Relaxed crystal structures

NiSO4 (Cmcm), relaxed in PBE:
{"group": "Cmcm", "cell": {"a": 5.201, "b": 7.971, "c": 6.438}, "sites": [["Ni", "4a", 0, 0, 0], ["S", "4c", 0, 0.348, 0.25], ["O", "8f", 0, 0.2488, 0.0575], ["O", "8g", 0.2372, 0.4614, 0.25]]}

MnO(SO4) (C2/c), relaxed in PBE:
{"group": "C2/c", "cell": {"a": 6.577, "b": 7.971, "c": 6.798, "beta": 115.32}, "sites": [["Mn", "4b", 0, 0.5, 0], ["S", "4e", 0, 0.1707, 0.25], ["O", "8f", 0.1806, 0.0595, 0.404], ["O", "8f", 0.0934, 0.2747, 0.1243], ["O", "4e", 0, 0.566, 0.25]]}

Cr(SO4)F (C2/c), relaxed in PBE:
{"group": "C2/c", "cell": {"a": 6.776, "b": 7.905, "c": 7.207, "beta": 117.31}, "sites": [["Cr", "4b", 0, 0.5, 0], ["S", "4e", 0, 0.1682, 0.25], ["O", "8f", 0.1808, 0.057, 0.3987], ["O", "8f", 0.0901, 0.2744, 0.1346], ["F", "4e", 0, 0.5858, 0.25]]}

VSO3 (Pnma), relaxed in PBE:
{"group": "Pnma", "cell": {"a": 6.191, "b": 7.536, "c": 4.847}, "sites": [["V", "4b", 0, 0, 0.5], ["S", "4c", 0.0505, 0.25, 0.9709], ["O", "4c", 0.0818, 0.25, 0.2954], ["O", "8d", 0.1835, 0.0846, 0.8704]]}

NiS2O7 (P21), relaxed in PBE:
{"group": "P2_1", "cell": {"a": 4.889, "b": 8.271, "c": 6.99, "beta": 106.97}, "sites": [["Ni", "2a", 0.2166, 0.25, 0.2256], ["S", "2a", 0.773, 0.4781, 0.4011], ["S", "2a", 0.6143, 0.0619, 0.9944], ["O", "2a", 0.4151, 0.0684, 0.1156], ["O", "2a", 0.8245, 0.192, 0.0293], ["O", "2a", 0.7263, 0.8975, -0.006], ["O", "2a", 0.5689, 0.6065, 0.2389], ["O", "2a", 0.5934, 0.3395, 0.4171], ["O", "2a", 0.0156, 0.4386, 0.3268], ["O", "2a", 0.8601, 0.5803, 0.5783]]}

NiMo2O7 (P21), relaxed in PBE:
{"group": "P2_1", "cell": {"a": 5.261, "b": 8.309, "c": 8.124, "beta": 102.32}, "sites": [["Ni", "2a", 0.2221, 0.25, 0.2398], ["Mo", "2a", 0.764, 0.5067, 0.3823], ["Mo", "2a", 0.6046, 0.0748, 1.0049], ["O", "2a", 0.4094, 0.0663, 0.154], ["O", "2a", 0.8865, 0.1866, 0.0819], ["O", "2a", 0.6835, 0.8759, 0.9607], ["O", "2a", 0.5799, 0.6427, 0.2113], ["O", "2a", 0.5615, 0.342, 0.3935], ["O", "2a", 0.0475, 0.4402, 0.3214], ["O", "2a", 0.8474, 0.6123, 0.5728]]}

NiCr2O7 (P21), relaxed in PBE:
{"group": "P2_1", "cell": {"a": 5.061, "b": 8.232, "c": 7.577, "beta": 103.44}, "sites": [["Ni", "2a", 0.2209, 0.25, 0.2346], ["Cr", "2a", 0.7612, 0.4992, 0.3855], ["Cr", "2a", 0.6119, 0.0687, 0.0007], ["O", "2a", 0.4143, 0.0692, 0.1441], ["O", "2a", 0.8725, 0.1879, 0.0693], ["O", "2a", 0.7055, 0.8829, 0.971], ["O", "2a", 0.5728, 0.6283, 0.2162], ["O", "2a", 0.5602, 0.347, 0.399], ["O", "2a", 0.0329, 0.4348, 0.3246], ["O", "2a", 0.8463, 0.6056, 0.572]]}

CrSO4 (C2/c), relaxed in PBE:
{"group": "C2/c", "cell": {"a": 5.512, "b": 8.063, "c": 7.363, "beta": 100.73}, "sites": [["Cr", "4a", 0, 0, 0], ["S", "4e", 0, 0.3389, 0.25], ["O", "8f", 0.0092, 0.2378, 0.0828], ["O", "8f", 0.224, 0.4486, 0.2831]]}

CrSO3 (Pnma), relaxed in PBE:
{"group": "Pnma", "cell": {"a": 6.791, "b": 7.066, "c": 5.496}, "sites": [["Cr", "4b", 0, 0, 0.5], ["S", "4c", 0.0912, 0.25, 0.0287], ["O", "4c", 0.072, 0.25, 0.3271], ["O", "8d", 0.2163, 0.0742, 0.9759]]}
